Relaxed structures from a DFT study of the aqueous oxidation of the Ga-N bond of GaCl2(H2O)-NH2 (a cluster model of GaN) by H2O2; 3 further explicit waters, multistep oxidation

They can include metastable forms and fragments. Learned potentials proposed many of the starting structures.

The reactants' complex (2 Cl, 1 Ga, 12 H, 1 N and 6 O atoms, singlet), relaxed in B3LYP-D4 in a continuum of water:
22
pbc="F F F"
O 1.202 0.263 -1.315
Ga -0.021 -0.915 -2.065
Cl -1.452 0.088 -3.413
Cl 0.968 -2.623 -3.059
N -0.954 -1.558 -0.454
O 2.41 -0.985 0.755
O 1.257 -1.457 1.484
O 0.49 0.78 2.726
O -2.529 0.722 0.42
O -0.077 1.972 0.338
H -0.249 -1.69 0.295
H 1.816 0.65 -1.958
H -1.63 -0.842 -0.121
H -1.455 -2.44 -0.594
H 2.006 -0.522 -0.031
H 0.991 -0.652 2.017
H 1.215 1.225 3.19
H 0.319 1.328 1.92
H -1.721 1.285 0.364
H -3.102 1.032 -0.297
H 0.434 1.435 -0.324
H 0.08 2.903 0.121

The products' complex (2 Cl, 1 Ga, 12 H, 1 N and 6 O atoms, singlet), relaxed in B3LYP-D4 in a continuum of water:
22
pbc="F F F"
O 0.741 0.262 -2.655
Ga -0.373 1.986 0.441
Cl -0.031 3.019 2.38
Cl -1.261 3.408 -1.021
N -0.661 -1.792 -0.578
O -0.706 -1.795 -1.978
O 1.22 1.283 -0.211
O -1.468 0.5 0.655
O 1.902 -1.278 0.366
O -0.641 -0.973 2.863
H 0.22 0.917 -3.144
H 1.947 1.924 -0.194
H 0.96 0.698 -1.787
H 0.334 -1.8 -0.224
H -1.153 -2.632 -0.252
H 1.727 -0.309 0.242
H -1.119 -0.928 -0.17
H -0.162 -0.988 -2.27
H 1.914 -1.41 1.327
H -0.941 -0.414 2.109
H -2.408 0.724 0.737
H -0.042 -0.4 3.364

An intermediate (2 Cl, 1 Ga, 12 H, 1 N and 6 O atoms, singlet), relaxed in B3LYP-D4 in a continuum of water:
22
pbc="F F F"
O 1.507 1.477 0.283
Ga -1.722 -0.556 -0.974
Cl -3.396 0.848 -1.263
Cl -2.232 -2.646 -1.465
N -1.2 -0.473 0.929
O 0.086 1.254 -1.982
O -0.256 -0.155 -2.071
O 1.885 -1.779 -1.685
O 1.616 -1.222 0.952
O -0.791 2.331 1.663
H 1.634 0.556 0.607
H 0.789 1.842 0.844
H -1.161 0.505 1.265
H -1.86 -0.986 1.522
H 0.656 1.304 -1.16
H 1.114 -1.19 -1.89
H 1.802 -1.567 0.041
H 1.612 -2.661 -1.978
H -0.257 -0.88 1.064
H 2.263 -1.637 1.542
H -0.771 2.653 2.578
H -1.321 2.983 1.177

A reactant or product on its own (2 Cl, 1 Ga, 4 H, 1 N and 2 O atoms, singlet), relaxed in B3LYP-D4 in a continuum of water:
10
pbc="F F F"
N 0.527 1.362 0.536
O 0.917 0.059 0.844
Ga -0.129 -1.26 -0.086
O -1.385 -0.122 -0.812
Cl 1.157 -2.333 -1.521
Cl -0.931 -2.622 1.449
H 1.29 1.863 0.055
H 0.293 1.875 1.4
H -1.427 -0.165 -1.779
H -0.313 1.342 -0.087
